Relaxed structures: Pnma SrCaSi(101) on P63/mmc BaAgP(10-10)

2 cells of SrCaSi(101) on 3 of BaAgP(10-10), with [010] along [1-21-3]; the film is strained by +4.7% and −4.7% in the plane and +0.3% along its normal. The learned potential PET-MAD placed the film on the substrate, for up to three pairs of terminations. DFT then relaxed up to 6 Å on each side of the interface, with the rest of the substrate held and the rest of the film rigid, and the same atoms of each slab alone.

The interface (36 Ag, 36 Ba, 32 Ca, 36 P, 32 Si and 32 Sr atoms), relaxed in r2SCAN+rVV10:
204
Lattice="4.4837 8.8647 0 -8.9675 8.8647 0 0 0 61.44" pbc="T T F"
Ag -6.724 6.647 6.933
Ag -2.241 6.646 6.933
Ag 2.243 6.646 6.933
P -4.482 6.646 7.897
P 0.002 6.646 7.897
P -4.482 15.51 7.897
Ba -2.243 4.402 9.214
Ba -6.721 8.897 9.213
Ba -2.237 8.897 9.213
Ba 2.246 8.897 9.213
Ba -6.726 13.267 9.214
Ba -2.243 13.267 9.214
P 0 2.22 10.438
P -4.483 11.084 10.438
P 0 11.084 10.438
Ag -4.485 6.648 10.472
Ag -0.002 6.648 10.472
Ag -4.485 15.512 10.472
P -6.727 6.653 11.741
P -2.243 6.653 11.741
P 2.24 6.653 11.741
Ag -2.237 2.215 11.789
Ag -6.721 11.08 11.789
Ag -2.237 11.08 11.789
Ba 0 0 13.067
Ba -4.484 4.432 13.067
Ba 0 4.432 13.067
Ba -4.484 8.865 13.067
Ba 0 8.865 13.067
Ba -4.484 13.297 13.067
P -2.242 2.216 14.362
Ag -6.726 6.649 14.362
Ag -2.242 6.649 14.362
Ag 2.242 6.648 14.362
P -6.726 11.081 14.362
P -2.242 11.081 14.362
Ag 0 2.216 15.656
P -4.484 6.648 15.656
P 0 6.649 15.656
Ag -4.484 11.081 15.656
Ag 0 11.081 15.656
P -4.484 15.513 15.656
Ba -2.242 4.432 16.95
Ba 2.242 4.432 16.95
Ba -6.726 8.865 16.95
Ba -2.242 8.865 16.95
Ba 2.242 8.865 16.95
Ba -2.242 13.297 16.95
P 0 2.216 18.245
Ag -4.484 6.648 18.245
Ag 0 6.649 18.245
P -4.484 11.081 18.245
P 0 11.081 18.245
Ag -4.484 15.513 18.245
Ag -2.242 2.216 19.539
P -6.726 6.648 19.539
P -2.242 6.649 19.539
P 2.242 6.648 19.539
Ag -6.726 11.081 19.539
Ag -2.242 11.081 19.539
Ba 0 0 20.833
Ba -4.484 4.432 20.833
Ba 0 4.432 20.833
Ba -4.484 8.865 20.833
Ba 0 8.865 20.833
Ba -4.484 13.297 20.833
P -2.242 2.216 22.128
Ag -6.726 6.649 22.128
Ag -2.242 6.649 22.128
Ag 2.242 6.648 22.128
P -6.726 11.081 22.128
P -2.242 11.081 22.128
Ag 0 2.216 23.422
P -4.484 6.648 23.422
P 0 6.649 23.422
Ag -4.484 11.081 23.422
Ag 0 11.081 23.422
P -4.484 15.513 23.422
Ba -2.242 4.432 24.717
Ba 2.242 4.432 24.717
Ba -6.726 8.865 24.717
Ba -2.242 8.865 24.717
Ba 2.242 8.865 24.717
Ba -2.242 13.297 24.717
P 0.005 2.233 26.03
Ag -4.486 6.588 25.978
Ag 0.016 6.586 25.989
P -4.471 11.125 26.047
Ag -4.49 15.48 25.993
P -0.026 11.065 26.076
P -2.293 6.599 27.279
P 2.273 6.696 27.347
Ag 2.219 11.019 27.275
Ag -6.697 11.296 27.317
P -2.208 15.473 27.257
Ag -2.247 11.123 27.417
Ba -4.538 8.846 28.433
Ba -8.713 8.88 28.44
Ba -0.079 8.607 28.512
Ba -4.409 4.383 28.726
Ba -0.237 4.459 28.671
Ba -4.429 13.474 28.724
P 2.343 10.601 29.825
P -6.791 11.667 29.83
P -2.274 11.122 30.071
Ag -6.328 9.517 31.134
Ag 0.007 10.155 31.165
Ag 0.004 1.872 31.364
Si -2.527 3.13 31.688
Sr 2.706 8.26 31.791
Sr -3.062 8.806 32.032
Sr 1.213 4.552 32.112
Si -0.256 7.511 32.154
Ca -4.732 11.773 32.255
Sr -1.241 12.831 32.419
Ca -7.024 7.283 32.726
Ca -2.236 5.531 33.302
Si -5.011 14.564 33.313
Si -7.401 10.205 33.432
Ca -0.063 9.819 34.003
Ca -0.992 2.302 34.381
Ca 1.37 6.743 34.687
Si -2.778 10.771 34.73
Si -4.9 6.27 34.758
Ca -5.28 9.188 35.218
Ca -3.074 13.619 35.392
Sr -6.513 12.315 35.835
Sr -4.228 16.886 35.874
Si -0.572 4.815 36.028
Sr -1.981 7.779 36.106
Si 1.823 9.297 36.183
Sr 0.587 12.461 36.219
Sr -5.389 6.649 38.022
Sr -3.148 11.082 38.022
Si -6.679 9.792 38.055
Si -4.438 14.224 38.055
Sr -0.679 2.177 38.274
Sr 1.563 6.61 38.274
Ca -1.928 5.339 38.752
Ca 0.314 9.771 38.752
Si -2.305 8.188 39.323
Si -0.063 12.62 39.323
Ca -6.259 12.31 39.667
Ca -4.017 16.743 39.667
Ca -4.946 9.145 40.534
Ca -2.704 13.577 40.534
Si 0.07 4.399 40.874
Si 2.312 8.832 40.874
Ca -2.548 2.818 41.444
Ca -0.306 7.251 41.444
Sr -3.797 5.975 41.924
Sr -1.555 10.408 41.924
Si -6.766 7.225 42.143
Si -4.524 11.658 42.143
Sr -8.058 10.369 42.179
Sr -5.816 14.801 42.179
Sr -0.461 4.7 44.077
Si -1.751 7.843 44.111
Sr 1.781 9.133 44.077
Si 0.491 12.275 44.111
Sr -4.718 9.093 44.33
Sr -2.476 13.525 44.33
Ca -5.967 12.255 44.808
Ca -3.725 16.687 44.808
Si 0.382 1.806 45.379
Si 2.624 6.239 45.379
Ca -3.572 5.929 45.722
Ca -1.33 10.361 45.722
Ca -2.259 2.764 46.59
Ca -0.017 7.196 46.59
Si -6.21 6.883 46.93
Si -3.968 11.315 46.93
Ca -6.587 9.734 47.5
Ca -4.345 14.166 47.5
Sr 1.132 4.026 47.979
Sr 3.373 8.459 47.979
Si -1.837 5.276 48.199
Sr -3.13 8.42 48.235
Si 0.405 9.709 48.199
Sr -0.888 12.852 48.235
Sr -6.823 7.174 50.136
Si -7.999 10.352 50.063
Sr -4.581 11.606 50.136
Si -5.757 14.784 50.063
Sr -1.971 2.717 50.318
Sr 0.271 7.15 50.318
Ca -3.268 5.802 50.933
Ca -1.026 10.235 50.933
Si -3.619 8.661 51.592
Si -1.377 13.093 51.592
Ca 1.339 4.091 51.728
Ca 3.581 8.523 51.728
Ca -6.333 9.712 52.548
Ca -4.091 14.145 52.548
Si -1.353 4.684 52.986
Si 0.889 9.117 52.986
Ca -1.454 7.517 53.537
Ca 0.788 11.95 53.537
Sr -5.343 6.553 53.891
Sr -3.101 10.986 53.891
Si -5.889 12.26 53.951
Si -3.647 16.693 53.951
Sr 0.138 2.183 54.56
Sr 2.38 6.616 54.56

The strained slab of Pnma SrCaSi(101) alone (32 Ca, 32 Si and 32 Sr atoms), relaxed in r2SCAN+rVV10:
96
Lattice="4.4837 8.8647 0 -8.9675 8.8647 0 0 0 36" pbc="T T F"
Sr 0.281 4.045 6.527
Sr 2.521 8.476 6.525
Si -2.653 2.795 7.175
Si -0.412 7.228 7.176
Sr -3.205 8.505 7.265
Sr -0.962 12.938 7.263
Ca -7.094 7.565 7.58
Ca -4.851 11.998 7.58
Si -7.18 10.397 8.138
Si -4.939 14.829 8.137
Ca -2.2 5.349 8.556
Ca 0.042 9.782 8.556
Ca -0.897 2.098 9.362
Ca 1.345 6.531 9.362
Si -4.913 6.407 9.509
Si -2.67 10.84 9.509
Ca -5.27 9.269 10.201
Ca -3.028 13.701 10.2
Sr -6.573 12.354 10.806
Sr -4.331 16.786 10.806
Sr -1.692 7.873 10.978
Sr 0.549 12.305 10.978
Si -0.528 4.712 11.058
Si 1.713 9.145 11.058
Sr -5.399 6.642 12.894
Si -6.688 9.784 12.928
Sr -3.157 11.074 12.894
Si -4.447 14.216 12.928
Sr -0.688 2.17 13.146
Sr 1.554 6.602 13.146
Ca -1.937 5.331 13.624
Ca 0.304 9.764 13.624
Si -2.314 8.18 14.196
Si -0.072 12.612 14.196
Ca -6.268 12.302 14.539
Ca -4.026 16.735 14.539
Ca -4.955 9.137 15.406
Ca -2.713 13.57 15.406
Si 0.061 4.392 15.746
Si 2.303 8.824 15.746
Ca -2.557 2.811 16.316
Ca -0.315 7.243 16.316
Sr -3.806 5.967 16.796
Sr -1.564 10.4 16.796
Si -6.775 7.218 17.015
Si -4.533 11.65 17.015
Sr -8.067 10.361 17.052
Sr -5.826 14.793 17.052
Sr -0.47 4.693 18.95
Sr 1.772 9.125 18.95
Si -1.76 7.835 18.983
Si 0.482 12.267 18.983
Sr -4.727 9.085 19.202
Sr -2.485 13.518 19.202
Ca -5.976 12.247 19.68
Ca -3.734 16.679 19.68
Si 0.373 1.799 20.251
Si 2.615 6.231 20.251
Ca -3.581 5.921 20.595
Ca -1.339 10.354 20.595
Ca -2.268 2.756 21.462
Ca -0.026 7.188 21.462
Si -6.219 6.875 21.802
Si -3.977 11.307 21.802
Ca -6.596 9.726 22.372
Ca -4.354 14.159 22.372
Sr 1.122 4.019 22.852
Sr 3.364 8.451 22.852
Si -1.846 5.269 23.071
Sr -3.139 8.412 23.107
Si 0.396 9.701 23.071
Sr -0.897 12.844 23.107
Si -8.008 10.344 24.935
Si -5.766 14.777 24.935
Sr -6.832 7.166 25.008
Sr -4.59 11.598 25.008
Sr -1.98 2.71 25.19
Sr 0.262 7.142 25.19
Ca -3.277 5.795 25.805
Ca -1.035 10.227 25.805
Si -3.628 8.653 26.465
Si -1.386 13.086 26.465
Ca 1.33 4.083 26.601
Ca 3.572 8.515 26.601
Ca -6.342 9.704 27.42
Ca -4.1 14.137 27.42
Si -1.362 4.676 27.858
Si 0.879 9.109 27.858
Ca -1.463 7.51 28.409
Ca 0.779 11.942 28.409
Sr -5.352 6.545 28.763
Sr -3.11 10.978 28.763
Si -5.898 12.253 28.823
Si -3.656 16.685 28.823
Sr 0.128 2.176 29.432
Sr 2.37 6.608 29.432
